Relaxed structures: Ba2InPO6

Biaxial strain was applied to Ba2InPO6 in the (001) plane. Positive strain is tensile. The atoms and the rest of the lattice relaxed, so that the only stress is the imposed one.

Ba2InPO6 (Fm-3m), relaxed in HSE06 (our DFT code):
{"group": "Fm-3m", "cell": {"a": 7.88}, "sites": [["Ba", "8c", 0.25, 0.25, 0.25], ["In", "4a", 0, 0, 0], ["O", "24e", 0, 0, 0.2779], ["P", "4b", 0, 0, 0.5]]}

Ba2InPO6 (Fm-3m), relaxed in LDA (SIESTA):
{"group": "Fm-3m", "cell": {"a": 7.841}, "sites": [["Ba", "8c", 0.25, 0.25, 0.25], ["In", "4a", 0, 0, 0], ["O", "24e", 0, 0, 0.2762], ["P", "4b", 0, 0, 0.5]]}

Ba2InPO6 (Fm-3m), +0.75% biaxial strain in the (001) plane, relaxed in HSE06 (our DFT code):
{"group": "I4/mmm", "cell": {"a": 5.614, "c": 7.829}, "sites": [["Ba", "4d", 0, 0.5, 0.25], ["In", "2a", 0, 0, 0], ["O", "4e", 0, 0, 0.277], ["O", "8h", 0.2213, 0.2213, 0.5], ["P", "2b", 0, 0, 0.5]]}

Ba2InPO6 (Fm-3m), +0.75% biaxial strain in the (001) plane, relaxed in PBEsol (our DFT code):
{"group": "I4/mmm", "cell": {"a": 5.61, "c": 7.827}, "sites": [["Ba", "4d", 0, 0.5, 0.25], ["In", "2a", 0, 0, 0], ["O", "4e", 0, 0, 0.2764], ["O", "8h", 0.2224, 0.2224, 0.5], ["P", "2b", 0, 0, 0.5]]}

Ba2InPO6 (Fm-3m), +0.75% biaxial strain in the (001) plane, relaxed in r2SCAN (our DFT code):
{"group": "I4/mmm", "cell": {"a": 5.634, "c": 7.858}, "sites": [["Ba", "4d", 0, 0.5, 0.25], ["In", "2a", 0, 0, 0], ["O", "4e", 0, 0, 0.2769], ["O", "8h", 0.2219, 0.2219, 0.5], ["P", "2b", 0, 0, 0.5]]}

Ba2InPO6 (Fm-3m), +1.5% biaxial strain in the (001) plane, relaxed in HSE06 (our DFT code):
{"group": "I4/mmm", "cell": {"a": 5.655, "c": 7.78}, "sites": [["Ba", "4d", 0, 0.5, 0.25], ["In", "2a", 0, 0, 0], ["O", "4e", 0, 0, 0.276], ["O", "8h", 0.2204, 0.2204, 0.5], ["P", "2b", 0, 0, 0.5]]}

Ba2InPO6 (Fm-3m), +1.5% biaxial strain in the (001) plane, relaxed in PBEsol (our DFT code):
{"group": "I4/mmm", "cell": {"a": 5.652, "c": 7.78}, "sites": [["Ba", "4d", 0, 0.5, 0.25], ["In", "2a", 0, 0, 0], ["O", "4e", 0, 0, 0.2758], ["O", "8h", 0.2218, 0.2218, 0.5], ["P", "2b", 0, 0, 0.5]]}

Ba2InPO6 (Fm-3m), +1.5% biaxial strain in the (001) plane, relaxed in r2SCAN (our DFT code):
{"group": "I4/mmm", "cell": {"a": 5.676, "c": 7.81}, "sites": [["Ba", "4d", 0, 0.5, 0.25], ["In", "2a", 0, 0, 0], ["O", "4e", 0, 0, 0.2761], ["O", "8h", 0.2212, 0.2212, 0.5], ["P", "2b", 0, 0, 0.5]]}

Ba2InPO6 (Fm-3m), +2.25% biaxial strain in the (001) plane, relaxed in HSE06 (our DFT code):
{"group": "I4/mmm", "cell": {"a": 5.697, "c": 7.735}, "sites": [["Ba", "4d", 0, 0.5, 0.25], ["In", "2a", 0, 0, 0], ["O", "4e", 0, 0, 0.2748], ["O", "8h", 0.2194, 0.2194, 0.5], ["P", "2b", 0, 0, 0.5]]}

Ba2InPO6 (Fm-3m), +2.25% biaxial strain in the (001) plane, relaxed in PBEsol (our DFT code):
{"group": "I4/mmm", "cell": {"a": 5.694, "c": 7.737}, "sites": [["Ba", "4d", 0, 0.5, 0.25], ["In", "2a", 0, 0, 0], ["O", "4e", 0, 0, 0.275], ["O", "8h", 0.221, 0.221, 0.5], ["P", "2b", 0, 0, 0.5]]}

Ba2InPO6 (Fm-3m), +2.25% biaxial strain in the (001) plane, relaxed in r2SCAN (our DFT code):
{"group": "I4/mmm", "cell": {"a": 5.718, "c": 7.764}, "sites": [["Ba", "4d", 0, 0.5, 0.25], ["In", "2a", 0, 0, 0], ["O", "4e", 0, 0, 0.2753], ["O", "8h", 0.2204, 0.2204, 0.5], ["P", "2b", 0, 0, 0.5]]}

Ba2InPO6 (Fm-3m), +2.25% biaxial strain in the (001) plane, relaxed in LDA (SIESTA):
{"group": "I4/mmm", "cell": {"a": 5.669, "c": 7.706}, "sites": [["Ba", "4d", 0, 0.5, 0.25], ["In", "2a", 0, 0, 0], ["O", "4e", 0, 0, 0.275], ["O", "8h", 0.2224, 0.2224, 0.5], ["P", "2b", 0, 0, 0.5]]}

Ba2InPO6 (Fm-3m), +2.25% biaxial strain in the (001) plane, other dimensions held, relaxed in HSE06 (our DFT code):
{"group": "I4/mmm", "cell": {"a": 5.697, "c": 7.88}, "sites": [["Ba", "4d", 0, 0.5, 0.25], ["In", "2a", 0, 0, 0], ["O", "4e", 0, 0, 0.2752], ["O", "8h", 0.2192, 0.2192, 0.5], ["P", "2b", 0, 0, 0.5]]}

Ba2InPO6 (Fm-3m), +2.25% biaxial strain in the (001) plane, other dimensions held, relaxed in PBEsol (our DFT code):
{"group": "I4/mmm", "cell": {"a": 5.694, "c": 7.875}, "sites": [["Ba", "4d", 0, 0.5, 0.25], ["In", "2a", 0, 0, 0], ["O", "4e", 0, 0, 0.2759], ["O", "8h", 0.221, 0.221, 0.5], ["P", "2b", 0, 0, 0.5]]}

Ba2InPO6 (Fm-3m), +2.25% biaxial strain in the (001) plane, other dimensions held, relaxed in r2SCAN (our DFT code):
{"group": "I4/mmm", "cell": {"a": 5.718, "c": 7.908}, "sites": [["Ba", "4d", 0, 0.5, 0.25], ["In", "2a", 0, 0, 0], ["O", "4e", 0, 0, 0.2755], ["O", "8h", 0.2201, 0.2201, 0.5], ["P", "2b", 0, 0, 0.5]]}
